Relaxed surfaces of Fe6CoSi (R-3m)

Miller indices refer to the conventional cell with roughly a = 8.0 Å, c = 4.9 Å. A slab's termination, or an adsorbate's site, needn't be the most stable one. Unless it was free, the lattice is the bulk crystal's, which may come from another functional.

A (10-11) slab (3 Co, 18 Fe and 3 Si atoms, net moment 52.3 μB), relaxed in r2SCAN with the first 8 atoms held:
24
Lattice="4.9327 0 0 -1.6587 4.6454 0 0 0 24.1529" pbc="T T F"
Fe 0.022 0.031 11.075
Fe 2.488 0.031 11.075
Fe -0.808 2.353 11.075
Si 1.659 2.353 11.075
Co 0.851 1.208 13.078
Fe 3.317 1.208 13.078
Fe 0.022 3.53 13.078
Fe 2.488 3.53 13.078
Fe 2.42 0.031 7.07
Fe -0.785 2.289 7.07
Fe 1.685 2.391 7.095
Si 3.22 4.569 7.07
Fe 0.834 1.183 9.047
Fe 3.301 1.168 9.067
Fe -0.01 3.501 9.067
Co 2.464 3.496 9.086
Si 0.044 0.062 15.071
Fe 2.503 0.061 15.09
Fe -0.784 2.378 15.09
Fe 1.677 2.379 15.085
Co 2.486 3.527 17.003
Fe 3.375 1.195 17.051
Fe 0.895 1.27 17.119
Fe -0.01 3.58 17.051

A (11-20) slab (3 Co, 18 Fe and 3 Si atoms, net moment 52.2 μB), relaxed in r2SCAN with the first 8 atoms held:
24
Lattice="4.8891 0 0 1.6297 4.6557 0 0 0 24.2198" pbc="T T F"
Si 0 0 11.102
Co 2.445 0 11.102
Fe 0.815 2.328 11.102
Fe 3.259 2.328 11.102
Fe 1.63 1.164 13.118
Fe 4.074 1.164 13.118
Fe 2.445 3.492 13.118
Fe 4.889 3.492 13.118
Fe 0 0 7.11
Fe 2.445 0 7.07
Co 0.815 2.328 7.142
Si 3.259 2.328 7.08
Fe 1.642 1.167 9.083
Fe 4.083 1.151 9.087
Fe 2.435 3.504 9.087
Fe 4.877 3.489 9.083
Fe 0 0 15.146
Fe 2.445 0 15.136
Co 0.815 2.328 15.129
Si 3.259 2.328 15.157
Fe 1.644 1.204 17.079
Fe 4.875 3.451 17.079
Fe 4.07 1.128 17.193
Fe 2.449 3.528 17.193

A (12-32) slab (6 Co, 36 Fe and 6 Si atoms, net moment 107.4 μB), relaxed in r2SCAN with the first 16 atoms held:
48
Lattice="5.6832 0 0 -2.804 9.0037 0 0 0 24.0044" pbc="T T F"
Si 0 0 10.657
Fe 2.842 0 10.657
Fe -1.402 4.502 10.657
Co 1.44 4.502 10.657
Fe 0.019 2.696 11.554
Fe 2.86 2.696 11.554
Fe -1.383 7.198 11.554
Fe 1.458 7.198 11.554
Fe 1.44 0.891 12.451
Co 4.281 0.891 12.451
Si 0.038 5.393 12.451
Fe 2.879 5.393 12.451
Fe 1.458 3.587 13.347
Fe 4.3 3.587 13.347
Fe 0.056 8.089 13.347
Fe 2.898 8.089 13.347
Fe 1.363 2.875 7.09
Fe 2.857 7.275 7.132
Co 4.297 2.818 7.214
Si -0.034 7.221 7.252
Fe 2.815 0.929 7.899
Fe -1.437 5.345 7.861
Fe 1.421 5.395 7.861
Fe 0.004 0.964 7.955
Fe 1.451 8.135 8.84
Fe 0.013 3.629 8.886
Si 2.808 3.64 8.92
Co -1.417 8.129 8.855
Fe 1.432 1.795 9.736
Fe 4.258 1.796 9.736
Fe 2.859 6.288 9.734
Fe 0.021 6.291 9.752
Fe 0.03 1.785 14.244
Si 2.897 1.782 14.246
Co -1.374 6.306 14.252
Fe 1.47 6.297 14.252
Fe 0.048 4.5 15.096
Fe 2.898 4.471 15.129
Fe -1.355 8.981 15.166
Fe 1.507 8.979 15.198
Co 1.418 2.685 16.024
Fe 4.366 2.731 16.105
Si 2.923 7.121 16.073
Fe 0.072 7.155 16.08
Fe 2.863 0.964 16.812
Fe 0.063 0.83 16.892
Fe 1.45 5.192 16.878
Fe -1.309 5.254 16.906

A (21-31) slab (5 Co, 30 Fe and 5 Si atoms, net moment 88.6 μB), relaxed in r2SCAN with the first 16 atoms held:
40
Lattice="4.9327 0 0 0.0434 8.0105 0 0 0 24.5919" pbc="T T F"
Si 0.043 3.952 10.554
Fe 2.51 3.952 10.554
Fe 0.065 7.957 10.554
Fe 2.531 7.957 10.554
Fe 1.68 1.94 11.715
Fe 4.147 1.94 11.715
Fe 1.702 5.945 11.715
Co 4.168 5.945 11.715
Fe 0.873 3.934 12.877
Fe 3.339 3.934 12.877
Fe 0.894 7.939 12.877
Si 3.361 7.939 12.877
Fe 0.043 1.922 14.038
Co 2.51 1.922 14.038
Fe 0.065 5.928 14.038
Fe 2.531 5.928 14.038
Fe 0.19 1.937 7.137
Fe 2.654 1.99 7.103
Fe 0.197 5.968 7.095
Co 2.649 6.015 7.31
Si 1.567 0.011 8.128
Fe 1.666 3.954 8.19
Fe 4.125 3.966 8.153
Fe 4.086 7.971 8.18
Co 0.858 1.948 9.395
Fe 3.323 1.97 9.399
Fe 3.396 5.933 9.448
Fe 0.91 5.966 9.368
Fe 4.17 7.921 15.128
Si 1.695 3.881 15.169
Fe 4.159 3.919 15.207
Fe 1.724 7.935 15.171
Fe 3.374 1.892 16.403
Co 0.935 5.933 16.366
Fe 3.365 5.938 16.413
Fe 0.924 1.869 16.47
Fe 4.952 3.966 17.398
Si 4.837 7.841 17.362
Fe 2.492 3.896 17.522
Fe 2.362 7.945 17.489

A (13-41) slab (6 Co, 36 Fe and 6 Si atoms, net moment 107 μB), relaxed in r2SCAN with the first 16 atoms held:
48
Lattice="5.6832 0 0 2.7663 8.9678 0 0 0 24.044" pbc="T T F"
Fe 2.785 4.46 10.671
Fe 5.627 4.46 10.671
Fe 4.168 8.944 10.671
Co 7.01 8.944 10.671
Fe 2.804 1.765 11.572
Si 5.646 1.765 11.572
Fe 4.187 6.249 11.572
Fe 7.029 6.249 11.572
Co 1.364 3.553 12.472
Fe 4.206 3.553 12.472
Fe 2.748 8.037 12.472
Fe 5.589 8.037 12.472
Fe 1.383 0.858 13.373
Fe 4.225 0.858 13.373
Si 2.766 5.342 13.373
Fe 5.608 5.342 13.373
Fe 4.278 1.654 7.129
Fe 2.796 6.157 7.127
Co 1.325 1.607 7.204
Fe 5.601 6.275 7.174
Si 2.809 3.556 7.936
Fe 5.608 3.575 7.938
Fe 4.15 8.12 7.883
Fe 7.059 8.08 7.878
Fe 7.047 5.372 8.841
Fe 2.837 0.874 8.892
Fe 5.648 0.885 8.926
Co 4.203 5.363 8.853
Fe 1.374 2.69 9.757
Fe 4.229 2.693 9.769
Fe 2.764 7.169 9.759
Si 5.616 7.182 9.754
Fe 2.78 2.632 14.291
Fe 5.638 2.64 14.267
Co 4.173 7.122 14.277
Fe 7.001 7.119 14.287
Si 5.537 8.92 15.122
Fe 4.17 4.461 15.176
Fe 7.05 4.463 15.211
Fe 8.426 8.919 15.15
Fe 1.343 1.691 16.15
Co 4.227 1.705 16.051
Fe 5.575 6.24 16.125
Fe 2.75 6.288 16.073
Si 5.562 3.482 16.795
Fe 2.805 3.55 16.894
Fe 6.993 8.184 16.899
Fe 4.127 8.133 16.958

A (24-61) slab (9 Co, 54 Fe and 9 Si atoms, net moment 159.3 μB), relaxed in r2SCAN with the first 32 atoms held:
72
Lattice="5.6832 0 0 -0.1129 12.6739 0 0 0 24.9703" pbc="T T F"
Si 2.766 6.311 10.255
Fe 5.608 6.311 10.255
Fe 2.71 12.648 10.255
Fe 5.551 12.648 10.255
Fe 1.383 1.873 10.892
Fe 4.225 1.873 10.892
Fe 1.327 8.21 10.892
Co 4.168 8.21 10.892
Fe 2.785 3.772 11.53
Fe 5.627 3.772 11.53
Fe 2.729 10.109 11.53
Si 5.57 10.109 11.53
Fe 1.346 5.67 12.167
Fe 4.187 5.67 12.167
Co 1.289 12.007 12.167
Fe 4.131 12.007 12.167
Si 2.804 1.232 12.804
Fe 5.646 1.232 12.804
Fe 2.748 7.569 12.804
Fe 5.589 7.569 12.804
Fe 1.364 3.13 13.441
Co 4.206 3.13 13.441
Fe 1.308 9.467 13.441
Fe 4.149 9.467 13.441
Fe 2.766 5.029 14.078
Si 5.608 5.029 14.078
Fe 2.71 11.366 14.078
Fe 5.551 11.366 14.078
Fe 1.383 0.59 14.715
Fe 4.225 0.59 14.715
Co 1.327 6.927 14.715
Fe 4.168 6.927 14.715
Fe 1.398 3.012 7.085
Fe 4.215 2.969 7.167
Co 1.25 9.328 7.242
Fe 4.208 9.338 7.152
Fe -0.042 4.92 7.74
Fe 2.781 4.979 7.699
Si 2.757 11.332 7.72
Fe 5.528 11.358 7.73
Fe 1.448 0.626 8.249
Fe 4.204 6.94 8.248
Fe 1.331 6.977 8.235
Co 4.215 0.616 8.354
Si -0.006 2.476 9.034
Fe 2.779 2.503 8.996
Fe 2.766 8.826 9.006
Fe 5.576 8.834 9.039
Co 1.37 4.422 9.618
Fe 4.203 4.419 9.607
Fe 1.293 10.756 9.608
Fe 4.163 10.755 9.629
Fe 2.792 2.468 15.338
Fe 5.617 2.491 15.331
Si 2.716 8.815 15.341
Fe 5.573 8.821 15.348
Fe 1.34 4.393 15.961
Fe 4.196 4.397 16.004
Fe 1.284 10.723 15.994
Co 4.136 10.739 15.992
Fe 5.604 6.293 16.579
Si 5.528 12.608 16.625
Fe 2.733 6.246 16.687
Fe 2.694 12.612 16.65
Co 1.332 1.846 17.168
Fe 4.255 1.865 17.283
Fe 1.29 8.209 17.28
Fe 4.169 8.188 17.25
Si 2.708 3.64 17.726
Fe 5.647 3.819 17.798
Fe 2.732 10.056 17.76
Fe 5.542 10.152 17.807

A (32-51) slab (7 Co, 42 Fe and 7 Si atoms, net moment 123.7 μB), relaxed in r2SCAN with the first 24 atoms held:
56
Lattice="4.9327 0 0 -1.5719 12.2207 0 0 0 24.0361" pbc="T T F"
Si 0.043 5.204 10.115
Fe 2.51 5.204 10.115
Fe -0.743 11.314 10.115
Fe 1.724 11.314 10.115
Fe 0.022 1.272 10.876
Fe 2.488 1.272 10.876
Co -0.764 7.382 10.876
Fe 1.702 7.382 10.876
Fe 1.68 3.45 11.637
Fe 4.147 3.45 11.637
Fe 0.894 9.56 11.637
Si 3.361 9.56 11.637
Fe 0.873 5.628 12.399
Fe 3.339 5.628 12.399
Fe 0.087 11.738 12.399
Co 2.553 11.738 12.399
Fe 0.851 1.696 13.16
Si 3.317 1.696 13.16
Fe 0.065 7.806 13.16
Fe 2.531 7.806 13.16
Fe 0.043 3.874 13.921
Co 2.51 3.874 13.921
Fe -0.743 9.984 13.921
Fe 1.724 9.984 13.921
Fe -0.549 8.652 7.13
Fe 0.175 2.538 7.171
Fe 2.653 2.534 7.163
Si 1.914 8.778 7.184
Fe 4.146 4.752 7.79
Fe 3.389 10.839 7.829
Fe 1.691 4.72 7.881
Co 0.924 10.825 7.925
Si 1.561 0.77 8.499
Fe 4.029 0.827 8.545
Fe 0.829 6.96 8.473
Fe 3.303 6.962 8.559
Co 0.874 2.999 9.369
Fe 3.351 3.035 9.377
Fe 0.089 9.12 9.389
Fe 2.576 9.147 9.41
Fe 3.331 12.173 14.623
Si 1.685 6.034 14.658
Fe -0.776 6.06 14.679
Fe 0.88 12.164 14.675
Fe 1.715 2.124 15.462
Fe 4.188 2.127 15.504
Co 0.956 8.259 15.477
Fe 3.404 8.254 15.484
Fe 3.275 4.354 16.16
Si 0.063 10.341 16.206
Fe 2.52 10.43 16.212
Fe 0.824 4.273 16.251
Co 0.688 0.261 16.742
Fe 0.027 6.49 16.826
Fe 3.136 0.359 16.91
Fe 2.478 6.502 16.97

A (01-12) slab (5 Co, 30 Fe and 5 Si atoms, net moment 88.4 μB), relaxed in r2SCAN with the first 16 atoms held:
40
Lattice="4.9327 0 0 0 8.0639 0 0 0 24.5228" pbc="T T F"
Fe 0.022 2.016 10.531
Fe 2.488 2.016 10.531
Fe 0.022 6.048 10.531
Fe 2.488 6.048 10.531
Fe 0.851 0 11.685
Si 3.317 0 11.685
Co 0.851 4.032 11.685
Fe 3.317 4.032 11.685
Fe 1.68 2.016 12.838
Fe 4.147 2.016 12.838
Fe 1.68 6.048 12.838
Fe 4.147 6.048 12.838
Fe 0.043 0 13.992
Co 2.51 0 13.992
Si 0.043 4.032 13.992
Fe 2.51 4.032 13.992
Fe 2.293 0 7.072
Fe 4.905 4.032 7.082
Si 4.785 0 7.215
Co 2.408 4.032 7.48
Fe 3.402 1.911 8.141
Fe 0.933 1.998 8.146
Fe 0.933 6.065 8.146
Fe 3.402 6.153 8.141
Fe 4.039 4.032 9.288
Fe 1.678 0 9.392
Co 4.139 0 9.439
Si 1.518 4.032 9.518
Fe 0.885 2.021 15.15
Fe 3.356 2.02 15.134
Fe 0.885 6.043 15.15
Fe 3.356 6.044 15.134
Si 1.643 0 16.288
Co 4.17 4.032 16.33
Fe 4.109 0 16.382
Fe 1.727 4.032 16.361
Fe 2.679 1.979 17.394
Fe 0.199 2.07 17.375
Fe 0.199 5.994 17.375
Fe 2.679 6.084 17.394

A (31-42) slab (7 Co, 42 Fe and 7 Si atoms, net moment 124 μB), relaxed in r2SCAN with the first 20 atoms held:
56
Lattice="4.9327 0 0 1.702 12.2557 0 0 0 24.7668" pbc="T T F"
Fe 0.851 3.475 10.865
Si 3.317 3.475 10.865
Fe 1.702 9.603 10.865
Co 4.168 9.603 10.865
Fe 2.488 1.28 11.624
Fe 4.954 1.28 11.624
Fe 3.339 7.408 11.624
Fe 5.805 7.408 11.624
Co 2.51 5.212 12.383
Fe 4.976 5.212 12.383
Si 3.361 11.34 12.383
Fe 5.827 11.34 12.383
Fe 1.68 3.017 13.142
Fe 4.147 3.017 13.142
Fe 2.531 9.145 13.142
Fe 4.998 9.145 13.142
Co 0.851 0.822 13.902
Fe 3.317 0.822 13.902
Si 1.702 6.95 13.902
Fe 4.168 6.95 13.902
Fe 1.046 2.174 7.126
Fe 3.509 2.131 7.159
Si 0.023 0.043 7.806
Fe 3.454 6.118 7.85
Fe 4.201 12.241 7.844
Co 0.972 6.121 8.088
Fe 4.959 3.925 8.548
Fe 2.484 3.95 8.519
Fe 3.37 10.036 8.611
Fe 5.838 10.104 8.551
Si 4.83 7.964 9.247
Fe 2.375 7.866 9.29
Fe 1.692 1.742 9.362
Co 4.16 1.737 9.371
Fe 4.19 5.686 10.08
Fe 2.549 11.79 10.094
Fe 5.014 11.8 10.108
Fe 1.743 5.625 10.157
Fe 1.722 10.893 14.636
Fe 4.169 10.886 14.59
Fe 0.864 4.757 14.668
Fe 3.32 4.768 14.657
Fe 2.485 2.544 15.411
Si 4.953 2.507 15.379
Co 5.865 8.702 15.446
Fe 3.381 8.697 15.475
Fe 5.018 6.516 16.135
Fe 1.712 0.323 16.207
Fe 4.193 0.288 16.282
Fe 2.553 6.488 16.257
Co 4.137 4.299 16.817
Si 4.827 10.387 16.774
Fe 1.62 4.244 16.911
Fe 2.355 10.453 16.916
Fe 3.31 2.216 17.569
Fe 0.832 2.05 17.687

A (10-10) slab (5 Co, 30 Fe and 5 Si atoms, net moment 88.5 μB), relaxed in r2SCAN with the first 16 atoms held:
40
Lattice="4.8891 0 0 0 8.0639 0 0 0 24.6153" pbc="T T F"
Fe 0 0 10.562
Fe 2.445 0 10.562
Si 0 4.032 10.562
Co 2.445 4.032 10.562
Fe 0.815 2.016 11.726
Fe 3.259 2.016 11.726
Fe 0.815 6.048 11.726
Fe 3.259 6.048 11.726
Si 1.63 0 12.89
Co 4.074 0 12.89
Fe 1.63 4.032 12.89
Fe 4.074 4.032 12.89
Fe 0 2.016 14.054
Fe 2.445 2.016 14.054
Fe 0 6.048 14.054
Fe 2.445 6.048 14.054
Fe 4.739 1.933 7.14
Fe 4.739 6.131 7.14
Fe 2.308 2.048 7.166
Fe 2.308 6.016 7.166
Fe 0.849 4.032 8.115
Co 0.848 0 8.238
Si 3.288 0 8.169
Fe 3.286 4.032 8.219
Fe 1.61 2.037 9.412
Fe 4.061 2.009 9.394
Fe 1.61 6.027 9.412
Fe 4.061 6.055 9.394
Fe 0.857 0 15.161
Fe 3.282 0 15.173
Co 0.823 4.032 15.216
Si 3.264 4.032 15.207
Fe 1.582 2.013 16.431
Fe 3.999 2.003 16.442
Fe 1.582 6.051 16.431
Fe 3.999 6.061 16.442
Si 0.164 0 17.409
Co 2.608 0 17.389
Fe 0.052 4.032 17.411
Fe 2.505 4.032 17.566

A (24-61) slab (9 Co, 54 Fe and 9 Si atoms, net moment 159.2 μB), relaxed in r2SCAN with the first 28 atoms held:
72
Lattice="5.6832 0 0 -0.1129 12.6739 0 0 0 25.6074" pbc="T T F"
Fe 1.383 1.873 10.892
Fe 4.225 1.873 10.892
Fe 1.327 8.21 10.892
Co 4.168 8.21 10.892
Fe 2.785 3.772 11.53
Fe 5.627 3.772 11.53
Fe 2.729 10.109 11.53
Si 5.57 10.109 11.53
Fe 1.346 5.67 12.167
Fe 4.187 5.67 12.167
Co 1.289 12.007 12.167
Fe 4.131 12.007 12.167
Si 2.804 1.232 12.804
Fe 5.646 1.232 12.804
Fe 2.748 7.569 12.804
Fe 5.589 7.569 12.804
Fe 1.364 3.13 13.441
Co 4.206 3.13 13.441
Fe 1.308 9.467 13.441
Fe 4.149 9.467 13.441
Fe 2.766 5.029 14.078
Si 5.608 5.029 14.078
Fe 2.71 11.366 14.078
Fe 5.551 11.366 14.078
Fe 1.383 0.59 14.715
Fe 4.225 0.59 14.715
Co 1.327 6.927 14.715
Fe 4.168 6.927 14.715
Co 1.256 9.324 7.242
Fe 4.214 9.343 7.156
Fe 5.53 11.343 7.73
Si 2.769 11.353 7.708
Fe -0.044 4.957 7.781
Fe 2.757 5.071 7.811
Fe 1.314 7 8.24
Fe 1.41 0.583 8.337
Fe 4.218 6.961 8.252
Co 4.25 0.578 8.427
Fe 2.81 2.524 8.955
Si 5.623 2.5 8.97
Fe 2.767 8.848 9.008
Fe 5.576 8.856 9.047
Co 1.357 4.404 9.598
Fe 4.209 4.438 9.595
Fe 1.299 10.763 9.611
Fe 4.156 10.763 9.641
Si 2.769 6.341 10.232
Fe 5.612 6.327 10.242
Fe 2.701 12.654 10.255
Fe 5.558 12.653 10.259
Fe 2.799 2.472 15.345
Fe 5.622 2.471 15.366
Si 2.725 8.803 15.375
Fe 5.567 8.822 15.366
Fe 1.336 4.393 15.979
Fe 4.206 4.401 16.016
Fe 1.293 10.715 15.978
Co 4.118 10.717 15.972
Fe 5.601 6.306 16.586
Fe 2.706 12.623 16.605
Si 5.496 12.619 16.569
Fe 2.735 6.27 16.682
Co 1.377 1.805 17.24
Fe 1.291 8.229 17.306
Fe 4.169 8.2 17.298
Fe 4.187 1.799 17.359
Si 2.724 3.659 17.73
Fe -0.033 3.759 17.815
Fe 5.538 10.214 17.843
Fe 2.71 10.141 17.875
Fe 1.281 12.134 18.445
Fe 4.071 12.08 18.521
